Relaxed surfaces of Ni (Fm-3m)

Miller indices refer to the conventional cell with roughly a = 3.5 Å. A slab's termination, or an adsorbate's site, needn't be the most stable one. Unless it was free, the lattice is the bulk crystal's, which may come from another functional.

A (111) slab with C added as an adsorbate (CNi35, net moment 25.2 μB), relaxed in r2SCAN with the first 21 atoms held:
36
Lattice="-1.2298 6.3901 0 -6.1488 2.13 0 0 0 22.0128" pbc="T T F"
Ni 0 0 5.764
Ni -3.689 2.13 5.764
Ni -1.23 2.13 5.764
Ni -4.919 4.26 5.764
Ni -2.46 4.26 5.764
Ni -6.149 6.39 5.764
Ni -3.689 6.39 5.764
Ni -2.46 1.42 7.747
Ni -6.149 3.55 7.747
Ni -3.689 3.55 7.747
Ni -1.23 3.55 7.747
Ni -4.919 5.68 7.747
Ni -2.46 5.68 7.747
Ni -6.149 7.81 7.747
Ni -1.23 0.71 9.756
Ni -4.919 2.84 9.756
Ni -2.46 2.84 9.756
Ni -6.149 4.97 9.756
Ni -3.689 4.97 9.756
Ni -1.23 4.97 9.756
Ni -4.919 7.1 9.756
Ni -0.002 0.007 11.755
Ni -3.694 2.125 11.755
Ni -1.224 2.131 11.765
Ni -4.912 4.258 11.755
Ni -2.461 4.254 11.765
Ni -6.153 6.394 11.765
Ni -3.689 6.39 11.768
Ni -2.435 1.406 13.748
Ni -1.23 3.55 13.728
Ni -4.919 5.709 13.748
Ni -2.484 5.666 13.748
Ni -6.179 3.573 13.827
Ni -3.654 3.565 13.827
Ni -6.154 7.772 13.827
C -4.919 2.84 14.793

A (111) slab with C added as an adsorbate (CNi35, net moment 25 μB), relaxed in r2SCAN with the first 21 atoms held:
36
Lattice="-1.2298 6.3901 0 -6.1488 2.13 0 0 0 22.0128" pbc="T T F"
Ni 0 0 5.764
Ni -3.689 2.13 5.764
Ni -1.23 2.13 5.764
Ni -4.919 4.26 5.764
Ni -2.46 4.26 5.764
Ni -6.149 6.39 5.764
Ni -3.689 6.39 5.764
Ni -2.46 1.42 7.747
Ni -6.149 3.55 7.747
Ni -3.689 3.55 7.747
Ni -1.23 3.55 7.747
Ni -4.919 5.68 7.747
Ni -2.46 5.68 7.747
Ni -6.149 7.81 7.747
Ni -1.23 0.71 9.756
Ni -4.919 2.84 9.756
Ni -2.46 2.84 9.756
Ni -6.149 4.97 9.756
Ni -3.689 4.97 9.756
Ni -1.23 4.97 9.756
Ni -4.919 7.1 9.756
Ni 0 0 11.73
Ni -3.693 2.128 11.769
Ni -1.226 2.128 11.769
Ni -4.92 4.259 11.765
Ni -2.459 4.264 11.769
Ni -6.15 6.391 11.765
Ni -3.688 6.39 11.765
Ni -2.468 1.432 13.748
Ni -1.236 3.537 13.748
Ni -3.675 3.551 13.748
Ni -6.145 3.607 13.806
Ni -4.919 5.68 13.751
Ni -2.511 5.655 13.806
Ni -6.102 7.778 13.806
C 0 0 14.737

A (111) slab with CH3 added as an adsorbate (CH3Ni35, net moment 26.9 μB), relaxed in r2SCAN with the first 21 atoms held:
39
Lattice="-1.2298 6.3901 0 -6.1488 2.13 0 0 0 22.0128" pbc="T T F"
Ni 0 0 5.764
Ni -3.689 2.13 5.764
Ni -1.23 2.13 5.764
Ni -4.919 4.26 5.764
Ni -2.46 4.26 5.764
Ni -6.149 6.39 5.764
Ni -3.689 6.39 5.764
Ni -2.46 1.42 7.747
Ni -6.149 3.55 7.747
Ni -3.689 3.55 7.747
Ni -1.23 3.55 7.747
Ni -4.919 5.68 7.747
Ni -2.46 5.68 7.747
Ni -6.149 7.81 7.747
Ni -1.23 0.71 9.756
Ni -4.919 2.84 9.756
Ni -2.46 2.84 9.756
Ni -6.149 4.97 9.756
Ni -3.689 4.97 9.756
Ni -1.23 4.97 9.756
Ni -4.919 7.1 9.756
Ni 0 0.001 11.763
Ni -3.704 2.117 11.777
Ni -1.234 2.149 11.777
Ni -4.919 4.26 11.753
Ni -2.46 4.26 11.763
Ni -6.148 6.39 11.763
Ni -3.671 6.385 11.777
Ni -2.46 1.421 13.729
Ni -3.715 3.535 13.723
Ni -6.15 3.58 13.723
Ni -4.893 5.667 13.723
Ni -1.229 3.549 13.801
Ni -2.462 5.68 13.801
Ni -6.149 7.812 13.801
C -1.231 4.972 15.367
H -1.229 3.95 15.795
H -2.117 5.48 15.795
H -6.496 7.614 15.796

A (111) slab with CH3 added as an adsorbate (CH3Ni35, net moment 27 μB), relaxed in r2SCAN with the first 21 atoms held:
39
Lattice="-1.2298 6.3901 0 -6.1488 2.13 0 0 0 22.0128" pbc="T T F"
Ni 0 0 5.764
Ni -3.689 2.13 5.764
Ni -1.23 2.13 5.764
Ni -4.919 4.26 5.764
Ni -2.46 4.26 5.764
Ni -6.149 6.39 5.764
Ni -3.689 6.39 5.764
Ni -2.46 1.42 7.747
Ni -6.149 3.55 7.747
Ni -3.689 3.55 7.747
Ni -1.23 3.55 7.747
Ni -4.919 5.68 7.747
Ni -2.46 5.68 7.747
Ni -6.149 7.81 7.747
Ni -1.23 0.71 9.756
Ni -4.919 2.84 9.756
Ni -2.46 2.84 9.756
Ni -6.149 4.97 9.756
Ni -3.689 4.97 9.756
Ni -1.23 4.97 9.756
Ni -4.919 7.1 9.756
Ni 0 0 11.759
Ni -3.694 2.121 11.77
Ni -1.22 2.13 11.77
Ni -4.932 4.258 11.768
Ni -2.465 4.268 11.77
Ni -6.144 6.403 11.768
Ni -3.68 6.38 11.768
Ni -2.487 1.429 13.724
Ni -1.224 3.521 13.724
Ni -3.667 3.569 13.724
Ni -4.919 5.68 13.728
Ni -6.152 3.539 13.808
Ni -2.448 5.683 13.808
Ni -6.157 7.819 13.808
C 0 0 15.391
H -6.152 3.151 15.818
H -2.113 5.876 15.818
H -6.492 8.012 15.818
